Relaxed point defects in GeSb2O7 (C2/c)

Each is one defect in a periodic cell, named by the atoms that it adds and removes. Nearby atoms may have rearranged, and its site needn't be the most stable one. Unless it was free, the lattice is the bulk crystal's, which may come from another functional.

Ge in place of one O atom (Ge9O55Sb16, charge +3, atomic moments summing to 0.8 μB), loosely relaxed in r2SCAN:
80
Lattice="8.4174 2.3547 5.4591 8.5956 2.3547 -5.3271 -0.0891 9.4189 5.3931" pbc="T T T"
Sb 10.436 3.395 -3.619
O 9.769 2.778 -1.959
O 8.58 5.115 -1.731
O 4.935 2.011 -1.592
O 13.448 4.314 -1.472
Sb 6.747 5.873 -1.525
Sb 10.295 5.921 -0.958
O 12.158 6.723 -1.014
O 7.315 2.83 -0.608
O 7.33 7.412 -0.579
Ge 4.285 1.202 -0.022
O 2.585 1.991 -0.009
O 11.03 4.298 0.055
O 5.957 5.045 0.096
Ge 4.241 5.873 0.08
O 11.012 9.064 0.08
O 9.667 6.589 0.682
O 9.665 11.385 0.713
O 4.886 2.709 1.148
Sb 6.81 3.427 1.12
Sb 15.146 5.78 1.089
Sb 6.8 8.159 1.106
O 13.319 5.039 1.204
O 4.877 7.405 1.154
O 8.486 4.347 1.395
O 8.478 9.048 1.404
O 3.568 5.055 1.626
Sb 10.17 3.439 1.693
O 12.061 7.414 1.67
Sb 10.15 8.16 1.715
O 7.291 6.599 2.135
O 15.748 8.92 2.128
O 7.325 11.414 2.089
O 2.573 2.712 2.746
O 10.983 5.059 2.738
O 2.496 7.471 2.724
Ge 4.228 8.275 2.731
O 5.951 9.064 2.734
Ge 4.258 3.52 2.752
O 5.954 4.324 2.757
Ge 12.681 5.889 2.793
O 14.369 6.707 2.824
O 10.984 9.759 2.769
Ge 12.723 10.535 2.808
O 14.47 11.322 2.837
O 1.146 5.076 3.307
O 9.659 2.826 3.411
O 9.624 7.433 3.408
Sb 6.693 5.943 3.793
O 4.81 6.744 3.835
Sb 6.777 10.684 3.756
O 13.312 9.025 3.925
O 8.417 9.745 4.094
O 3.552 9.083 4.31
Sb 10.176 5.884 4.366
O 12.027 6.691 4.395
Sb 1.618 8.327 4.361
Sb 10.11 10.594 4.412
O 12.053 11.367 4.364
O 8.381 5.107 4.495
O 7.224 2.785 4.773
O 7.225 7.453 4.858
O 5.808 5.093 5.411
Ge 4.12 5.922 5.415
O 5.9 9.829 5.41
O 10.918 8.983 5.468
O 14.409 12.107 5.509
Ge 12.661 12.873 5.452
O 9.621 11.28 6.106
O 9.609 6.552 6.194
Sb 6.664 8.287 6.445
O 4.8 7.403 6.554
O 8.397 9.016 6.807
Ge 8.409 5.334 6.899
O 3.584 9.741 6.989
O 12.01 12.112 7.053
Sb 10.123 8.283 7.185
O 7.169 11.269 7.496
Sb 6.689 10.596 9.2
O 8.386 9.744 9.499

Ge in place of one O atom (Ge9O55Sb16, charge +5, atomic moments summing to 0.7 μB), loosely relaxed in r2SCAN:
80
Lattice="8.4174 2.3547 5.4591 8.5956 2.3547 -5.3271 -0.0891 9.4189 5.3931" pbc="T T T"
O 8.572 4.269 -4.043
Sb 10.323 3.593 -3.609
O 9.713 2.749 -2.041
O 4.915 1.94 -1.557
Sb 6.786 5.981 -1.604
O 13.406 4.348 -1.451
O 8.479 5.13 -1.294
Sb 10.154 6.03 -0.982
O 12.109 6.732 -1.031
O 7.28 2.803 -0.627
O 7.179 7.662 -0.648
O 15.708 4.79 -0.197
Ge 4.25 1.194 0.045
O 2.511 1.952 0.009
Ge 12.556 3.658 0.041
O 10.913 4.414 0.067
O 5.951 5.149 0.061
O 11.013 9.052 0.077
O 9.574 6.753 0.678
Ge 8.182 10.644 0.739
O 9.816 11.33 0.69
Sb 6.769 3.536 1.047
O 4.845 7.407 1.096
O 4.871 2.704 1.163
O 13.377 5.05 1.234
Sb 6.767 7.89 1.171
Sb 15.188 6.036 1.26
O 8.458 4.374 1.379
O 8.417 9.019 1.492
O 3.555 5.08 1.561
O 12.114 7.368 1.646
Sb 10.099 3.474 1.725
Sb 10.288 8.118 1.792
O 7.361 6.438 2.125
O 15.693 8.876 2.109
O 7.247 11.365 2.128
O 2.522 7.419 2.606
Ge 4.227 8.27 2.641
O 5.953 9.067 2.618
O 2.475 2.783 2.729
Ge 4.155 3.653 2.662
Ge 12.669 10.566 2.748
O 5.923 4.281 2.778
O 10.936 5.044 2.77
Ge 12.665 5.801 2.83
O 10.951 9.789 2.754
O 14.395 11.326 2.751
O 14.374 6.674 2.906
O 1.13 5.241 3.327
O 9.629 2.723 3.419
O 9.603 7.46 3.413
Sb 6.729 5.87 3.819
O 4.835 6.691 3.787
O 13.275 9.044 3.862
Sb 6.746 10.591 3.892
O 8.38 4.945 4.149
O 8.451 9.757 4.076
Sb 1.796 8.24 4.231
O 3.599 9.048 4.252
Sb 10.057 5.874 4.416
O 12 6.653 4.364
Sb 10.128 10.657 4.434
O 12.067 11.44 4.365
O 16.907 12.257 4.47
O 7.209 7.487 4.733
O 5.831 5.053 5.419
Ge 4.124 5.902 5.366
Ge 12.59 8.184 5.398
O 10.906 9.027 5.42
O 5.862 9.751 5.465
O 9.564 6.58 6.104
O 9.599 11.315 6.117
Sb 6.677 8.108 6.436
O 4.738 7.395 6.486
O 8.304 9.052 6.885
Sb 10.026 8.178 7.043
O 3.482 9.776 6.995
O 11.993 12.17 7.011
O 7.249 11.392 7.45
Sb 6.542 10.593 8.957

Sb in place of one Ge atom (Ge19O140Sb41, charge +1), relaxed in r2SCAN:
200
Lattice="8.3283 2.3547 10.8522 -8.6847 2.3547 10.7203 -0.1782 -9.4189 10.7862" pbc="T T T"
O 1.144 0.433 3.362
O -0.067 -2.008 4.038
Sb 1.62 -1.138 4.349
O -1.302 0.43 4.748
O 1.126 -0.434 6.033
Sb -1.793 1.128 6.432
O -3.723 0.358 6.462
O -0.123 -2.69 6.733
Sb 1.564 -3.556 7.025
O 3.507 0.364 7.005
Sb 1.583 1.131 7.043
O -1.351 -0.429 7.454
Ge -4.383 1.157 8.024
O -2.671 -2.721 8.084
O 2.4 -1.984 8.09
O 1.073 -4.246 8.713
O 1.083 0.431 8.726
Sb -1.845 -1.135 9.136
O -3.772 -0.356 9.169
O 4.728 1.992 9.241
O -0.164 -6.709 9.429
O -0.155 -2.005 9.436
O -5.048 1.963 9.627
Sb 1.504 -5.803 9.714
Sb 1.533 -1.132 9.736
O 3.461 -0.369 9.701
Sb -7.008 1.193 9.663
O -1.396 -4.277 10.148
O -1.388 0.424 10.155
Ge -4.434 -1.178 10.748
O -6.154 -0.361 10.726
Ge 4.077 -3.53 10.824
O 2.357 -2.728 10.791
O -2.715 -1.98 10.78
O 5.791 0.367 10.845
Ge 4.072 1.168 10.819
O 2.36 1.982 10.796
O 1.031 -5.133 11.416
O 1.038 -0.433 11.424
O -7.448 1.934 11.352
Sb -1.891 -3.577 11.835
O -3.819 -4.34 11.871
O 4.693 -1.996 11.938
O -3.816 0.378 11.869
Sb -1.861 1.094 11.857
O -0.242 -7.399 12.134
O -0.203 -2.704 12.134
O -0.193 2 12.143
O -5.089 -1.982 12.333
O 3.415 -4.353 12.401
Sb 1.487 -3.573 12.434
Sb -7.018 -1.224 12.371
O 3.419 0.358 12.401
Sb 1.499 1.126 12.439
O -5.129 2.711 12.4
Sb 1.417 -8.278 12.469
O -1.442 -5.14 12.845
O -1.429 -0.463 12.859
O 7.069 1.927 12.907
O -6.193 0.367 13.429
O -2.765 -7.436 13.476
O 2.304 -6.696 13.491
Ge 4.026 -5.865 13.548
Ge -4.475 -3.529 13.452
O -2.757 -2.724 13.481
O 2.313 -1.989 13.488
Ge 4.033 -1.183 13.516
O 5.751 -0.372 13.542
Ge -4.461 1.138 13.488
O -2.76 1.991 13.465
O 2.31 2.723 13.49
O 0.993 -4.28 14.117
O -7.515 -1.923 14.057
O 0.992 0.426 14.122
Sb -1.94 -5.841 14.528
Sb -1.921 -1.153 14.547
O -3.865 -5.073 14.566
O 4.646 -2.721 14.636
O -3.853 -0.373 14.568
Sb 6.572 1.22 14.592
O 4.644 1.987 14.629
O -0.25 -6.713 14.828
O -0.235 -2.02 14.838
O -0.247 2.707 14.826
O -5.135 -2.714 15.033
O -5.137 1.985 15.037
Sb 1.435 -5.838 15.138
O 3.366 -5.068 15.11
Sb -7.063 -3.486 15.067
Sb 1.45 -1.137 15.131
O 3.373 -0.368 15.094
O -1.484 -4.275 15.537
O -1.486 0.428 15.538
O 7.028 -1.917 15.611
Ge -4.52 -5.888 16.144
O -6.238 -5.078 16.127
Ge -4.521 -1.176 16.145
O -6.239 -0.368 16.113
Ge 3.984 -8.239 16.213
O 2.265 -7.432 16.186
O -2.801 -6.696 16.172
O 5.706 -4.34 16.241
Ge 3.988 -3.526 16.221
O 2.267 -2.725 16.19
O -2.804 -1.985 16.179
O 5.704 0.369 16.235
Ge 3.983 1.169 16.204
O 2.266 1.984 16.184
O -2.804 2.724 16.166
O 0.944 -5.139 16.823
O -7.555 -2.782 16.755
O 0.943 -0.439 16.814
Sb -1.977 -3.57 17.221
Sb -1.978 1.132 17.225
O 4.604 -6.701 17.326
O -3.906 -4.338 17.254
O 4.598 -1.988 17.331
Sb 6.52 -1.219 17.294
O -3.906 0.36 17.259
O -0.286 -7.415 17.529
O -0.29 -2.702 17.534
O -0.289 2.004 17.524
O -5.176 -6.706 17.732
O -5.188 -1.98 17.723
Sb -7.109 -5.937 17.76
O 3.327 -4.343 17.797
Sb 1.399 -3.576 17.832
O 3.325 0.365 17.79
Sb 1.397 1.123 17.819
O -1.502 -5.142 18.209
O -1.527 -0.431 18.236
O 6.979 -2.782 18.303
O -6.281 -4.344 18.827
Ge -4.58 -3.489 18.803
Ge -4.567 1.175 18.84
O -2.839 -7.431 18.866
O 2.229 -6.693 18.883
Ge 3.943 -5.885 18.903
O 5.661 -5.079 18.936
O -2.848 -2.72 18.863
O 2.22 -1.984 18.884
Ge 3.938 -1.173 18.91
O -2.85 1.984 18.866
O 2.22 2.722 18.881
O -7.582 -6.636 19.457
O 0.902 -4.282 19.517
O 0.902 0.434 19.511
Sb -1.952 -5.85 19.888
O -3.912 -5.065 19.892
Sb -2.023 -1.129 19.921
Sb -2.043 3.579 19.92
Sb 6.471 -3.481 19.986
O 4.552 -2.713 20.025
O -3.952 -0.371 19.959
O -0.294 -6.73 20.224
O -0.337 -2.007 20.229
O -0.36 2.689 20.221
O -5.225 -2.731 20.422
Sb 1.386 -5.836 20.533
O 3.295 -5.07 20.489
Sb 1.353 -1.131 20.523
O 3.279 -0.359 20.488
O -1.593 -4.289 20.94
O -1.573 0.428 20.938
O 6.937 -6.639 21.003
Sb -4.609 -5.886 21.539
O -6.403 -5.056 21.528
O -2.817 -6.718 21.55
O 5.611 -4.339 21.629
Ge 3.899 -3.524 21.607
O 2.18 -2.723 21.581
O -2.888 -1.994 21.566
O 0.856 -5.135 22.209
O 0.86 -0.428 22.208
Sb -2.033 -3.548 22.629
Sb -2.066 1.131 22.623
O 4.498 -6.705 22.722
Sb 6.406 -5.939 22.679
O -3.994 -4.318 22.665
O -0.352 -2.69 22.925
O -0.376 2.007 22.917
O 3.244 -4.348 23.185
Sb 1.33 -3.58 23.226
O -1.638 -5.137 23.621
O -1.615 -0.435 23.635
Ge 3.849 -5.89 24.309
O -2.933 -2.722 24.264
O 2.136 -1.983 24.279
O 0.811 -4.28 24.905
Sb -2.111 -5.836 25.32
O -4.043 -5.066 25.347
Sb -2.11 -1.125 25.326
O -0.423 -2.004 25.622
Sb 1.265 -5.843 25.917
O 3.189 -5.073 25.886
O -1.66 -4.274 26.328
O 0.769 -5.145 27.604
Sb -2.157 -3.576 28.016
O -0.466 -2.706 28.32
O -1.703 -5.14 29.027

Ge in place of one Sb atom (Ge21O140Sb39, charge -1), loosely relaxed in r2SCAN:
200
Lattice="8.3283 2.3547 10.8522 -8.6847 2.3547 10.7203 -0.1782 -9.4189 10.7862" pbc="T T T"
O 1.165 0.426 3.329
O -0.065 -2.003 4.048
Sb 1.631 -1.134 4.338
O -1.306 0.427 4.766
O 1.129 -0.437 6.024
O -3.725 0.363 6.482
Sb -1.795 1.132 6.453
O -0.109 -2.706 6.745
Sb 1.581 -3.579 7.037
O 3.517 0.36 6.995
Sb 1.599 1.125 7.031
O -1.347 -0.427 7.471
O -2.664 -2.716 8.092
O 2.405 -1.989 8.092
Ge -4.388 1.18 8.059
O 1.083 -4.279 8.723
O 1.093 0.424 8.718
Sb -1.84 -1.112 9.164
O -3.772 -0.361 9.179
O 4.736 1.991 9.247
O -0.153 -6.718 9.434
O -0.154 -1.998 9.443
O -5.047 1.995 9.638
Sb 1.535 -5.844 9.732
Sb 1.544 -1.137 9.737
O 3.467 -0.365 9.701
Sb -6.972 1.225 9.672
O -1.396 -4.294 10.149
O -1.404 0.44 10.195
O -6.15 -0.368 10.728
O 2.366 -2.732 10.793
O -2.711 -1.993 10.786
Ge -4.425 -1.168 10.764
Ge 4.077 1.176 10.823
O 2.36 1.981 10.789
O 5.795 0.366 10.855
O 1.033 -5.146 11.416
O 1.048 -0.439 11.422
O -7.476 1.924 11.355
Sb -1.885 -3.588 11.834
O -3.815 -4.351 11.87
O 4.694 -1.995 11.945
O -3.816 0.36 11.877
Sb -1.893 1.163 11.888
O -0.207 -7.422 12.139
O -0.193 -2.722 12.134
O -0.182 2.011 12.116
O -5.087 -1.994 12.335
Sb 1.489 -8.288 12.433
O 3.417 -4.359 12.406
Sb 1.503 -3.591 12.433
Sb -7.01 -1.218 12.372
O 3.417 0.36 12.402
Sb 1.489 1.129 12.431
O -1.441 -5.15 12.851
O -1.431 -0.436 12.851
O 7.063 1.92 12.922
O -6.183 0.368 13.423
O -2.765 -7.436 13.486
O 2.307 -6.7 13.49
Ge -4.474 -3.535 13.45
O -2.752 -2.733 13.478
O 2.311 -1.989 13.49
Ge 4.03 -1.182 13.522
Ge -4.447 1.192 13.462
O -2.757 1.999 13.499
O 2.294 2.719 13.486
O 5.749 -0.37 13.551
O 0.993 -4.288 14.118
O -7.51 -1.923 14.055
O 0.991 0.431 14.119
Sb -1.937 -5.848 14.538
Sb -1.93 -1.138 14.535
O -3.864 -5.08 14.568
O 4.643 -2.714 14.64
O -3.854 -0.372 14.576
Sb 6.571 1.219 14.607
O 4.642 1.991 14.638
O -0.246 -6.716 14.835
O -0.239 -2.017 14.827
O -0.339 2.737 14.818
O -5.133 -2.722 15.031
O -5.138 1.986 15.03
Sb 1.448 -5.849 15.133
O 3.368 -5.076 15.104
Sb -7.06 -3.489 15.063
Sb 1.442 -1.133 15.129
O 3.369 -0.363 15.098
O -1.483 -4.287 15.549
O 7.019 -1.925 15.616
O -1.45 0.396 15.56
Ge -4.534 -5.907 16.139
O -6.241 -5.076 16.12
O -6.238 -0.375 16.118
O -2.774 2.736 16.131
O 2.278 -7.438 16.179
O -2.805 -6.704 16.176
O 5.705 -4.341 16.242
Ge 3.987 -3.538 16.214
O 2.267 -2.726 16.186
O -2.8 -2 16.175
Ge -4.514 -1.179 16.15
O 5.701 0.371 16.246
Ge 3.977 1.184 16.214
O 2.253 1.984 16.182
O -7.559 -2.787 16.747
O 0.948 -5.142 16.816
O 0.957 -0.443 16.822
Sb -1.982 -3.585 17.232
Sb -1.984 1.168 17.197
O 4.6 -6.706 17.331
O -3.907 -4.357 17.262
O 4.601 -1.99 17.335
Sb 6.526 -1.22 17.302
O -3.908 0.365 17.257
O -0.277 -7.425 17.528
O -0.292 -2.711 17.531
O -0.284 2.007 17.53
O -5.184 -6.702 17.73
O -5.178 -1.996 17.726
Sb -7.115 -5.937 17.755
O 3.328 -4.345 17.796
Sb 1.402 -3.578 17.827
O 3.327 0.366 17.794
Sb 1.398 1.132 17.822
O -1.527 -5.145 18.249
O -1.545 -0.399 18.245
O 6.983 -2.783 18.309
O -6.287 -4.343 18.811
Ge -4.563 -3.54 18.842
Ge -4.558 1.177 18.838
O -2.845 -7.433 18.875
O 2.23 -6.698 18.879
Ge 3.952 -5.889 18.907
O 5.671 -5.089 18.924
O -2.844 -2.729 18.87
O 2.227 -1.985 18.884
Ge 3.946 -1.173 18.914
O -2.845 1.991 18.87
O 2.224 2.722 18.886
O -7.603 -6.633 19.445
O 0.907 -4.28 19.511
O 0.909 0.435 19.511
Sb -2.022 -5.842 19.938
Sb -2.025 -1.127 19.926
Sb -2.024 3.573 19.931
O -3.95 -5.074 19.961
Sb 6.481 -3.503 19.983
O 4.556 -2.722 20.027
O -3.95 -0.366 19.967
O -0.329 -6.716 20.214
O -0.329 -1.997 20.217
O -0.332 2.705 20.232
O -5.225 -2.724 20.418
Sb 1.36 -5.847 20.518
O 3.286 -5.075 20.488
Sb 1.358 -1.127 20.523
O 3.286 -0.36 20.493
O -1.568 0.432 20.947
O 6.93 -6.639 21.015
O -1.566 -4.292 20.963
Ge -4.608 -5.881 21.548
O -6.335 -5.08 21.507
O -2.894 -6.691 21.568
O 5.615 -4.348 21.633
Ge 3.897 -3.536 21.606
O 2.179 -2.722 21.576
O -2.879 -2 21.569
Ge -4.594 -1.197 21.551
O 0.862 -5.14 22.201
O 0.864 -0.427 22.21
Sb -2.065 1.129 22.632
O 4.503 -6.702 22.735
Sb 6.43 -5.937 22.698
O -4.007 -4.342 22.652
Sb -2.061 -3.633 22.672
O -0.382 -2.715 22.921
O -0.376 2.003 22.929
O -5.278 -6.699 23.114
O 3.236 -4.347 23.184
Sb 1.31 -3.576 23.215
O -1.607 -0.427 23.647
O -1.668 -5.167 23.722
Ge 3.833 -5.885 24.319
Ge -4.63 -3.581 24.273
O -2.943 -2.708 24.264
O 2.136 -1.981 24.27
O 0.828 -4.256 24.907
Ge -2.109 -5.801 25.342
O -4.016 -5.081 25.344
Sb -2.117 -1.139 25.323
O -0.422 -2.002 25.621
Sb 1.177 -5.858 25.895
O 3.163 -5.084 25.887
O -1.682 -4.321 26.303
Ge -4.658 -5.89 26.905
O 0.769 -5.145 27.602
Sb -2.154 -3.617 27.976
O -0.478 -2.717 28.307
O -1.7 -5.147 29.038
